Relaxed point defects in BaSr2P2O8 (R-3m)

Each is one defect in a periodic cell, named by the atoms that it adds and removes. Nearby atoms may have rearranged, and its site needn't be the most stable one. Unless it was free, the lattice is the bulk crystal's, which may come from another functional.

One Ba vacancy (Ba5O48P12Sr12, net moment 2 μB), relaxed in r2SCAN:
77
Lattice="-2.7242 -7.864 6.7527 -10.8967 -6.2912 13.5055 -8.1725 -1.5728 -6.7527" pbc="T T T"
O -9.622 -3.861 -2.105
O -6.717 -3.853 -2.11
O -5.452 -1.685 -2.098
P -5.455 -3.138 -1.569
O -10.889 -6.153 0.026
Ba -8.16 -4.703 -0.009
O -5.472 -3.148 -0.027
O -2.841 -1.639 0.022
P -10.89 -6.259 1.559
P -2.755 -1.59 1.555
O -12.389 -10.299 2.049
O -10.889 -7.715 2.052
O -6.698 -5.565 2.082
O -12.153 -5.545 2.105
O -9.628 -5.541 2.105
O -2.743 -3.041 2.1
Sr -13.567 -7.914 2.47
Sr -8.221 -7.921 2.465
Sr -5.435 -3.139 2.562
Sr -10.892 -9.436 4.16
Sr -8.177 -4.75 4.191
Sr -2.704 -4.789 4.279
O -13.6 -9.55 4.645
O -15.064 -7.012 4.645
O -12.151 -7.037 4.65
O -6.721 -7.008 4.648
O -5.457 -4.824 4.644
O -9.641 -7.031 4.655
O -4.209 -7.002 4.699
O -10.901 -4.85 4.665
O -3.973 -2.293 4.669
P -13.606 -11.001 5.179
P -10.9 -6.306 5.19
P -5.469 -6.274 5.192
O -13.592 -10.991 6.723
Ba -13.602 -7.866 6.747
O -10.903 -6.308 6.732
O -5.559 -6.22 6.726
Ba -5.448 -3.147 6.75
O -16.233 -9.51 6.774
O -10.889 -9.422 6.768
Ba -8.189 -7.864 6.752
O -8.2 -4.74 6.776
P -16.322 -9.457 8.307
P -10.892 -9.424 8.309
P -8.186 -4.729 8.32
O -17.819 -13.437 8.831
O -10.892 -10.88 8.835
O -17.583 -8.729 8.801
O -12.15 -8.699 8.845
O -9.64 -8.694 8.85
O -16.334 -10.907 8.855
O -15.07 -8.722 8.852
O -6.728 -8.719 8.854
O -8.192 -6.181 8.855
Sr -19.088 -10.942 9.221
Sr -13.614 -10.981 9.309
Sr -10.899 -6.295 9.339
Sr -16.357 -12.591 10.937
Sr -13.571 -7.81 11.035
Sr -8.225 -7.816 11.029
O -19.049 -12.689 11.399
O -15.094 -10.165 11.418
O -12.163 -10.189 11.395
O -9.639 -10.185 11.395
O -10.902 -8.015 11.447
O -9.403 -5.431 11.451
P -19.037 -14.14 11.944
P -10.902 -9.471 11.94
O -18.951 -14.091 13.478
O -16.32 -12.582 13.526
Ba -13.632 -11.027 13.508
O -10.902 -9.577 13.474
P -16.337 -12.592 15.069
O -16.339 -14.046 15.597
O -15.074 -11.877 15.61
O -12.169 -11.869 15.605
